Relaxed point defects in Bi2Se3 (R-3m)

Each is one defect in a periodic cell, named by the atoms that it adds and removes. Nearby atoms may have rearranged, and its site needn't be the most stable one. Unless it was free, the lattice is the bulk crystal's, which may come from another functional.

Br in place of one Se atom (Bi38BrSe56, charge +1), loosely relaxed in r2SCAN+rVV10:
95
Lattice="-4.1437 9.5695 -9.7818 -14.5029 3.5885 0 -4.1437 11.9618 9.7818" pbc="T T T"
Se -18.645 13.165 -9.77
Bi -16.596 11.953 -7.858
Bi -12.425 11.962 -7.853
Bi -8.297 11.95 -7.86
Se -4.141 7.17 -6.309
Se -14.504 10.766 -6.294
Se -10.354 10.763 -6.304
Se -6.219 10.771 -6.312
Se -8.284 14.347 -6.288
Se -16.569 14.352 -6.295
Se -12.44 14.352 -6.297
Se -10.364 5.978 -3.475
Se -12.434 9.575 -3.484
Br -4.133 9.581 -3.499
Se -10.33 13.167 -3.474
Se -12.429 16.75 -3.462
Se -8.295 16.769 -3.472
Se -6.232 5.984 -3.444
Se -16.554 9.571 -3.44
Se -8.289 9.557 -3.441
Se -14.48 13.151 -3.436
Se -6.198 13.188 -3.441
Se -16.577 16.778 -3.438
Bi -12.419 4.784 -1.918
Bi -8.297 4.752 -1.939
Bi -4.138 4.796 -1.907
Bi -14.483 8.341 -1.933
Bi -10.391 8.383 -1.94
Bi -12.37 11.979 -1.933
Bi -8.262 11.967 -1.905
Bi -14.488 15.566 -1.906
Bi -10.348 15.56 -1.916
Bi -6.229 15.594 -1.932
Bi -12.419 19.142 -1.917
Bi -16.535 19.187 -1.93
Bi -8.282 19.16 -1.916
Bi -6.336 8.301 -1.801
Bi -16.441 11.903 -1.809
Bi -18.629 15.706 -1.808
Se -10.356 3.595 0.015
Se -6.219 3.596 0.01
Se -2.066 3.594 0.01
Se -12.424 7.178 0.012
Se -8.27 7.188 -0.019
Se -4.139 7.179 0.021
Se -14.513 10.778 -0.02
Se -10.35 10.763 0.011
Se -6.21 10.767 0.021
Se -16.57 14.358 0.022
Se -12.427 14.354 0.005
Se -8.283 14.354 0.007
Se -18.644 17.928 -0.017
Se -14.503 17.947 0.01
Se -10.359 17.943 0.005
Se -20.715 21.541 0.012
Se -16.574 21.541 0.013
Se -12.432 21.534 0.006
Bi -14.52 5.981 1.926
Bi -4.145 9.567 1.943
Bi -10.369 13.161 1.922
Bi -8.294 16.739 1.927
Bi -12.429 16.752 1.929
Bi -14.509 20.329 1.934
Bi -10.367 20.329 1.935
Bi -10.402 5.942 1.959
Bi -6.204 5.966 1.957
Bi -12.397 9.541 1.964
Bi -16.589 9.559 1.953
Bi -8.281 9.589 1.951
Bi -14.505 13.17 1.956
Bi -6.231 13.152 1.955
Bi -16.565 16.741 1.959
Bi -18.652 20.376 1.971
Se -14.495 8.373 3.481
Se -10.359 8.364 3.493
Se -6.219 8.371 3.489
Se -16.569 11.961 3.488
Se -12.424 11.952 3.477
Se -8.29 11.966 3.494
Se -18.643 15.552 3.488
Se -14.495 15.554 3.494
Se -10.359 15.552 3.476
Se -6.211 15.556 3.484
Se -16.579 19.145 3.486
Se -12.43 19.139 3.481
Se -14.5 10.785 6.315
Se -10.342 10.788 6.307
Se -6.216 10.773 6.319
Se -12.432 14.345 6.303
Se -16.573 14.358 6.317
Se -8.284 14.367 6.321
Se -18.642 17.93 6.307
Bi -14.497 13.164 7.865
Bi -10.344 13.178 7.868
Bi -6.212 13.167 7.863

Br in place of one Se atom (Bi20BrSe29, charge +1), relaxed in HSE06:
50
Lattice="-10.3592 3.5885 0 -4.1437 -4.7847 -9.7818 -6.2155 -5.9809 9.7818" pbc="T T T"
Bi -12.421 -2.392 -7.891
Bi -8.291 -2.359 -7.86
Se -10.342 -3.573 -6.357
Se -12.427 0.01 -6.361
Se -14.488 -3.583 -6.346
Se -6.203 -3.566 -6.344
Se -12.424 -4.785 -3.453
Br -14.5 -1.192 -3.483
Se -16.606 -4.8 -3.441
Se -8.299 -4.812 -3.443
Se -10.345 -1.223 -3.428
Se -6.197 -1.173 -3.446
Bi -10.387 -6.005 -1.963
Bi -18.671 -6.011 -1.946
Bi -14.514 -5.974 -1.922
Bi -8.249 -2.382 -1.932
Bi -10.369 1.194 -1.914
Bi -6.353 -6.06 -1.823
Bi -12.301 -2.467 -1.82
Bi -4.14 -2.237 -1.819
Se -10.39 -3.576 -0.053
Se -16.57 -7.168 -0.009
Se -12.429 -7.173 -0.012
Se -8.251 -7.158 -0.048
Se -14.5 -3.587 -0.005
Se -6.212 -3.592 -0.004
Se -12.432 0.003 0.001
Se -8.283 -0.004 -0.014
Se -4.144 -0.028 -0.047
Bi -10.388 -8.398 1.93
Bi -16.566 -4.799 1.903
Bi -12.424 -4.785 1.916
Bi -14.484 -1.194 1.906
Bi -10.351 -1.182 1.917
Bi -6.216 -1.203 1.918
Bi -2.049 -1.217 1.915
Bi -8.247 -4.789 1.959
Se -14.501 -5.985 3.446
Se -10.35 -5.976 3.434
Se -6.218 -5.973 3.445
Se -12.422 -2.384 3.436
Se -8.277 -2.381 3.447
Se -4.127 -2.384 3.432
Se -8.301 -7.166 6.348
Se -14.529 -3.604 6.305
Se -10.366 -3.583 6.319
Se -6.218 -3.609 6.292
Bi -8.282 -4.753 7.837
Bi -12.452 -4.749 7.837
Se -6.216 -5.979 9.772

Br in place of one Se atom (Bi20BrSe29, atomic moments summing to 0.6 μB), relaxed in HSE06:
50
Lattice="-10.3592 3.5885 0 -4.1437 -4.7847 -9.7818 -6.2155 -5.9809 9.7818" pbc="T T T"
Bi -12.42 -2.394 -7.91
Bi -8.285 -2.364 -7.871
Se -14.49 -3.579 -6.365
Se -10.345 -3.575 -6.374
Se -6.199 -3.571 -6.363
Se -12.424 0.008 -6.378
Br -14.49 -1.201 -3.477
Se -16.603 -4.793 -3.42
Se -12.422 -4.784 -3.434
Se -8.29 -4.811 -3.424
Se -10.339 -1.223 -3.414
Se -6.196 -1.177 -3.429
Bi -10.385 -6.005 -1.953
Bi -18.675 -6.009 -1.936
Bi -14.513 -5.97 -1.913
Bi -8.249 -2.385 -1.921
Bi -10.368 1.194 -1.904
Bi -6.346 -6.052 -1.811
Bi -12.295 -2.466 -1.806
Bi -4.145 -2.247 -1.806
Se -10.384 -3.58 -0.051
Se -4.148 -0.02 -0.05
Se -16.567 -7.168 -0.01
Se -12.427 -7.173 -0.016
Se -8.256 -7.16 -0.049
Se -14.496 -3.58 -0.005
Se -6.215 -3.596 0.004
Se -12.438 -0.003 0.004
Se -8.286 -0.002 -0.016
Bi -10.381 -8.394 1.913
Bi -16.565 -4.8 1.891
Bi -12.425 -4.79 1.904
Bi -14.487 -1.195 1.904
Bi -10.346 -1.181 1.908
Bi -6.218 -1.202 1.907
Bi -2.048 -1.212 1.904
Bi -8.25 -4.79 1.955
Se -14.5 -5.983 3.426
Se -10.353 -5.976 3.422
Se -6.226 -5.976 3.43
Se -12.421 -2.386 3.418
Se -8.282 -2.379 3.433
Se -4.133 -2.375 3.415
Se -14.534 -3.606 6.321
Se -10.369 -3.578 6.336
Se -6.219 -3.608 6.31
Se -8.309 -7.172 6.37
Bi -8.287 -4.751 7.849
Bi -12.455 -4.749 7.845
Se -6.219 -5.978 9.769

I in place of one Se atom (Bi20ISe29, charge +1), relaxed in HSE06:
50
Lattice="-10.3592 3.5885 0 -4.1437 -4.7847 -9.7818 -6.2155 -5.9809 9.7818" pbc="T T T"
Bi -12.421 -2.396 -7.898
Bi -8.302 -2.352 -7.866
Se -14.491 -3.602 -6.364
Se -10.349 -3.571 -6.355
Se -6.23 -3.563 -6.362
Se -12.409 0.019 -6.379
I -14.501 -1.195 -3.674
Se -16.614 -4.801 -3.431
Se -12.416 -4.79 -3.446
Se -8.301 -4.819 -3.432
Se -10.335 -1.228 -3.422
Se -6.195 -1.168 -3.438
Bi -10.385 -6.013 -1.954
Bi -18.68 -6.015 -1.941
Bi -14.515 -5.972 -1.922
Bi -8.243 -2.385 -1.924
Bi -10.369 1.193 -1.913
Bi -6.368 -6.07 -1.803
Bi -12.278 -2.481 -1.803
Bi -4.142 -2.216 -1.802
Se -16.58 -7.16 -0.012
Se -12.433 -7.168 -0.004
Se -8.275 -7.174 -0.026
Se -14.489 -3.58 -0.007
Se -10.36 -3.599 -0.035
Se -6.204 -3.595 0.001
Se -12.432 0 -0.002
Se -8.28 -0.004 -0.014
Se -4.146 0.002 -0.027
Se -0.009 -0.001 -0.006
Bi -10.394 -8.393 1.923
Bi -16.554 -4.787 1.901
Bi -12.424 -4.788 1.927
Bi -14.483 -1.195 1.914
Bi -10.345 -1.197 1.907
Bi -6.217 -1.202 1.924
Bi -2.058 -1.218 1.908
Bi -8.245 -4.793 1.97
Se -10.348 -5.977 3.441
Se -12.414 -2.381 3.439
Se -4.13 -2.383 3.435
Se -14.501 -5.975 3.452
Se -6.208 -5.974 3.454
Se -8.278 -2.383 3.452
Se -14.529 -3.603 6.305
Se -10.367 -3.578 6.322
Se -6.223 -3.608 6.292
Se -8.304 -7.158 6.359
Bi -12.454 -4.743 7.841
Bi -8.284 -4.746 7.846

I in place of one Se atom (Bi20ISe29, atomic moments summing to 0.6 μB), relaxed in HSE06:
50
Lattice="-10.3592 3.5885 0 -4.1437 -4.7847 -9.7818 -6.2155 -5.9809 9.7818" pbc="T T T"
Bi -12.423 -2.398 -7.918
Bi -8.304 -2.354 -7.88
Se -14.494 -3.601 -6.387
Se -10.355 -3.572 -6.374
Se -6.232 -3.567 -6.382
Se -12.415 0.015 -6.397
I -14.498 -1.204 -3.668
Se -16.613 -4.796 -3.415
Se -12.418 -4.786 -3.429
Se -8.297 -4.816 -3.416
Se -10.334 -1.229 -3.407
Se -6.201 -1.174 -3.421
Bi -18.684 -6.011 -1.934
Bi -14.519 -5.97 -1.917
Bi -10.385 -6.014 -1.949
Bi -8.245 -2.389 -1.91
Bi -10.372 1.19 -1.903
Bi -6.367 -6.064 -1.787
Bi -12.276 -2.479 -1.788
Bi -4.15 -2.227 -1.789
Se -16.581 -7.16 -0.015
Se -12.433 -7.17 -0.008
Se -8.28 -7.173 -0.028
Se -14.495 -3.576 -0.008
Se -10.361 -3.607 -0.034
Se -6.211 -3.602 0.01
Se -12.441 -0.004 0.001
Se -8.282 -0.003 -0.016
Se -4.146 0.005 -0.033
Bi -10.395 -8.394 1.91
Bi -16.56 -4.79 1.89
Bi -12.427 -4.793 1.916
Bi -14.486 -1.197 1.912
Bi -10.343 -1.198 1.895
Bi -6.217 -1.202 1.911
Bi -2.059 -1.218 1.893
Bi -8.25 -4.795 1.969
Se -14.508 -5.978 3.431
Se -10.359 -5.98 3.429
Se -6.216 -5.979 3.441
Se -12.415 -2.384 3.419
Se -8.28 -2.379 3.435
Se -4.131 -2.377 3.418
Se -14.534 -3.605 6.321
Se -10.369 -3.578 6.336
Se -6.223 -3.611 6.304
Se -8.312 -7.165 6.378
Bi -12.459 -4.745 7.848
Bi -8.289 -4.745 7.852
Se -6.227 -5.979 9.771
